Relaxed structures: Pm-3m TbZn(110) on P3121 GeO2(10-11)

4 cells of TbZn(110) on 2 of GeO2(10-11), with [1-10] along [1-210]; the film is strained by −0.2% and −1.8% in the plane and +0.7% along its normal. The learned potential PET-MAD placed the film on the substrate, for up to three pairs of terminations. DFT then relaxed up to 6 Å on each side of the interface, with the rest of the substrate held and the rest of the film rigid, and the same atoms of each slab alone.

The interface (36 Ge, 72 O, 20 Tb and 20 Zn atoms), relaxed in r2SCAN+rVV10:
148
Lattice="4.9275 0 0 0 14.1621 0 0 0 44.8" pbc="T T F"
O 1.524 1.927 6.676
O 3.988 9.008 6.676
O 4.482 4.033 7.385
O 2.019 11.114 7.385
Ge 0.605 2.662 7.827
Ge 3.069 9.743 7.827
O 2.32 5.785 7.972
O 4.783 12.866 7.972
Ge 3.925 5.257 8.423
Ge 1.462 12.338 8.423
O 4.749 6.808 8.521
O 2.285 13.889 8.521
O 4.391 1.62 8.832
Ge 1.492 7.062 8.775
O 1.927 8.701 8.832
Ge 3.956 14.143 8.775
O 1.402 3.348 9.312
O 3.866 10.428 9.312
O 3.895 4.797 10.133
O 1.431 11.878 10.133
O 1.803 6.716 10.729
O 4.267 13.797 10.729
Ge 1.156 2.746 10.905
Ge 3.62 9.827 10.905
O 2.004 1.218 11.205
O 4.468 8.299 11.205
Ge 2.807 5.279 11.367
Ge 0.343 12.361 11.367
O 4.503 2.464 11.592
O 2.039 9.545 11.592
Ge 3.618 1 11.793
Ge 1.154 8.081 11.793
O 1.726 4.053 11.937
O 4.19 11.134 11.937
O 3.76 5.784 12.724
O 1.296 12.865 12.724
O 3.76 0.464 13.435
O 1.296 7.545 13.435
O 1.726 2.195 14.222
O 4.19 9.276 14.222
Ge 3.564 5.299 14.397
Ge 1.1 12.38 14.397
O 4.369 3.769 14.687
O 1.905 10.85 14.687
Ge 2.727 0.869 14.782
Ge 0.264 7.95 14.782
O 1.905 5.05 14.878
O 4.369 12.131 14.878
Ge 1.1 3.521 15.168
Ge 3.564 10.602 15.168
O 4.19 6.625 15.343
O 1.726 13.706 15.343
O 3.76 1.275 16.13
O 1.296 8.356 16.13
O 1.296 3.035 16.841
O 3.76 10.116 16.841
O 4.19 4.766 17.628
O 1.726 11.847 17.628
Ge 3.564 0.789 17.802
Ge 1.1 7.871 17.802
O 1.905 6.341 18.092
O 4.369 13.422 18.092
Ge 0.264 3.441 18.188
Ge 2.727 10.522 18.188
O 1.905 0.541 18.284
O 4.369 7.622 18.284
Ge 3.564 6.092 18.573
Ge 1.1 13.173 18.573
O 4.19 2.115 18.748
O 1.726 9.196 18.748
O 1.296 3.846 19.535
O 3.76 10.927 19.535
O 3.76 5.607 20.246
O 1.296 12.688 20.246
O 4.148 0.281 21.023
Ge 1.08 3.365 21.206
O 1.808 7.348 21.221
Ge 3.593 10.439 21.215
O 1.876 1.835 21.495
Ge 2.791 5.965 21.647
O 4.41 8.926 21.572
Ge 0.228 13.117 21.553
O 4.361 3.107 21.732
O 1.929 10.206 21.662
Ge 3.524 1.588 21.998
O 1.757 4.655 22.147
Ge 1.142 8.707 22.08
O 4.195 11.787 22.136
O 3.985 6.204 22.916
O 1.202 13.569 22.925
O 3.627 1.078 23.668
O 1.308 8.392 23.797
O 4.046 10.091 24.497
Ge 3.677 5.856 24.597
Ge 1.013 13.006 24.557
O 1.782 2.974 24.732
O 1.961 5.727 24.828
O 1.868 11.533 24.845
Ge 0.147 8.811 25.026
Ge 2.688 1.539 25.074
O 4.369 12.868 25.354
O 4.483 4.559 25.506
O 4.212 7.287 25.486
O 1.576 0.216 25.555
Ge 3.377 11.246 25.782
Ge 1.419 4.365 25.863
O 3.83 1.654 26.401
O 0.712 8.978 26.683
Tb 4.742 14.032 27.399
Tb 4.815 7.074 27.741
Tb 4.384 3.32 27.806
Tb 4.878 10.48 28.207
Zn 1.991 4.934 28.307
Zn 2.423 12.119 28.292
Zn 2.399 8.732 28.379
Zn 1.962 1.709 28.47
Zn 4.708 1.472 30.316
Zn 4.836 5.074 30.341
Tb 2.351 6.792 30.515
Zn 4.842 8.529 30.498
Zn 4.723 12.261 30.542
Tb 2.28 13.866 30.498
Tb 2.304 3.286 30.73
Tb 2.312 10.367 30.739
Zn 2.304 1.533 33.091
Tb 4.768 3.303 33.091
Zn 2.304 5.073 33.091
Tb 4.768 6.843 33.091
Zn 2.304 8.614 33.091
Tb 4.768 10.384 33.091
Zn 2.304 12.154 33.091
Tb 4.768 13.925 33.091
Tb 2.307 3.3 35.586
Tb 2.307 6.841 35.586
Tb 2.307 10.381 35.586
Tb 2.307 13.922 35.586
Zn 4.774 1.533 35.692
Zn 4.774 5.073 35.692
Zn 4.774 8.614 35.692
Zn 4.774 12.154 35.692
Zn 2.305 1.53 38.021
Zn 2.305 5.071 38.021
Zn 2.305 8.611 38.021
Zn 2.305 12.152 38.021
Tb 4.771 3.3 38.162
Tb 4.771 6.841 38.162
Tb 4.771 10.381 38.162
Tb 4.771 13.922 38.162

The strained slab of Pm-3m TbZn(110) alone (20 Tb and 20 Zn atoms), relaxed in r2SCAN+rVV10:
40
Lattice="4.9275 0 0 0 14.1621 0 0 0 24" pbc="T T F"
Tb 4.749 3.3 6.992
Tb 4.749 6.841 6.992
Tb 4.749 10.382 6.992
Tb 4.749 13.922 6.992
Zn 2.284 1.53 7.08
Zn 2.284 5.071 7.08
Zn 2.284 8.611 7.08
Zn 2.284 12.152 7.08
Zn 4.75 1.53 9.427
Zn 4.75 5.07 9.427
Zn 4.75 8.611 9.427
Zn 4.75 12.151 9.427
Tb 2.285 3.3 9.517
Tb 2.285 6.84 9.517
Tb 2.285 10.381 9.517
Tb 2.285 13.921 9.517
Zn 2.283 1.531 11.998
Tb 4.747 3.301 11.998
Zn 2.283 5.071 11.998
Tb 4.747 6.841 11.998
Zn 2.283 8.612 11.998
Tb 4.747 10.382 11.998
Zn 2.283 12.152 11.998
Tb 4.747 13.923 11.998
Tb 2.285 3.298 14.493
Tb 2.285 6.839 14.493
Tb 2.285 10.379 14.493
Tb 2.285 13.92 14.493
Zn 4.753 1.531 14.599
Zn 4.753 5.071 14.599
Zn 4.753 8.612 14.599
Zn 4.753 12.152 14.599
Zn 2.284 1.528 16.928
Zn 2.284 5.069 16.928
Zn 2.284 8.609 16.928
Zn 2.284 12.15 16.928
Tb 4.75 3.298 17.069
Tb 4.75 6.839 17.069
Tb 4.75 10.379 17.069
Tb 4.75 13.92 17.069
